Relaxed structures: Pnma GeSe(100) on P63/mmc MoSe2(0001)

4 cells of GeSe(100) on 7 of MoSe2(0001), with [021] along [5-4-10]; the film is strained by +0.2% and −4.2% in the plane and +1.2% along its normal. The learned potential PET-MAD placed the film on the substrate, for up to three pairs of terminations. DFT then relaxed up to 6 Å on each side of the interface, with the rest of the substrate held and the rest of the film rigid, and the same atoms of each slab alone.

The strained slab of Pnma GeSe(100) alone (40 Ge and 40 Se atoms), relaxed in r2SCAN+rVV10:
80
Lattice="-1.655 8.5995 0 -6.6199 -5.733 0 0 0 38.4" pbc="T T F"
Ge -5.476 -2.729 6.777
Ge -2.166 0.137 6.777
Ge -4.648 3.004 6.777
Ge -1.338 5.87 6.777
Se -4.705 0.446 6.938
Se -7.188 3.313 6.938
Se -1.395 3.313 6.938
Se -3.878 6.18 6.938
Se -5.122 -2.425 9.26
Se -7.604 0.442 9.26
Se -1.812 0.442 9.26
Se -4.295 3.308 9.26
Ge -5.068 0.131 9.442
Ge -7.55 2.997 9.442
Ge -1.758 2.997 9.442
Ge -4.24 5.864 9.442
Ge -6.402 -3.536 12.302
Ge -3.092 -0.67 12.302
Ge -5.574 2.197 12.302
Ge -2.264 5.063 12.302
Se -6.353 -0.995 12.548
Se -3.043 1.871 12.548
Se -5.526 4.738 12.548
Se -2.216 7.604 12.548
Se -6.766 -3.862 14.823
Se -3.456 -0.996 14.823
Se -5.938 1.871 14.823
Se -2.628 4.737 14.823
Ge -5.985 -0.67 15.069
Ge -2.675 2.196 15.069
Ge -5.157 5.063 15.069
Ge -1.847 7.929 15.069
Ge -5.456 -2.741 17.819
Ge -2.146 0.125 17.819
Ge -4.629 2.992 17.819
Ge -1.319 5.858 17.819
Se -4.676 0.451 18.062
Se -7.159 3.318 18.062
Se -1.366 3.318 18.062
Se -3.849 6.184 18.062
Se -5.088 -2.418 20.338
Se -7.57 0.448 20.338
Se -1.778 0.448 20.338
Se -4.261 3.315 20.338
Ge -5.041 0.123 20.581
Ge -7.523 2.989 20.581
Ge -1.731 2.989 20.581
Ge -4.213 5.856 20.581
Ge -6.402 -3.536 23.334
Ge -3.092 -0.67 23.334
Ge -5.574 2.197 23.334
Ge -2.264 5.063 23.334
Se -6.353 -0.995 23.58
Se -3.043 1.871 23.58
Se -5.526 4.738 23.58
Se -2.216 7.604 23.58
Se -6.766 -3.862 25.854
Se -3.456 -0.996 25.854
Se -5.938 1.871 25.854
Se -2.628 4.737 25.854
Ge -5.985 -0.67 26.101
Ge -2.675 2.196 26.101
Ge -5.157 5.063 26.101
Ge -1.847 7.929 26.101
Ge -5.489 -2.769 29.008
Ge -2.179 0.097 29.008
Ge -4.661 2.964 29.008
Ge -1.351 5.83 29.008
Se -4.718 0.407 29.18
Se -7.201 3.273 29.18
Se -1.408 3.273 29.18
Se -3.891 6.14 29.18
Se -5.123 -2.457 31.504
Se -7.606 0.409 31.504
Se -1.813 0.409 31.504
Se -4.296 3.276 31.504
Ge -5.065 0.104 31.673
Ge -7.547 2.97 31.673
Ge -1.755 2.97 31.673
Ge -4.237 5.837 31.673
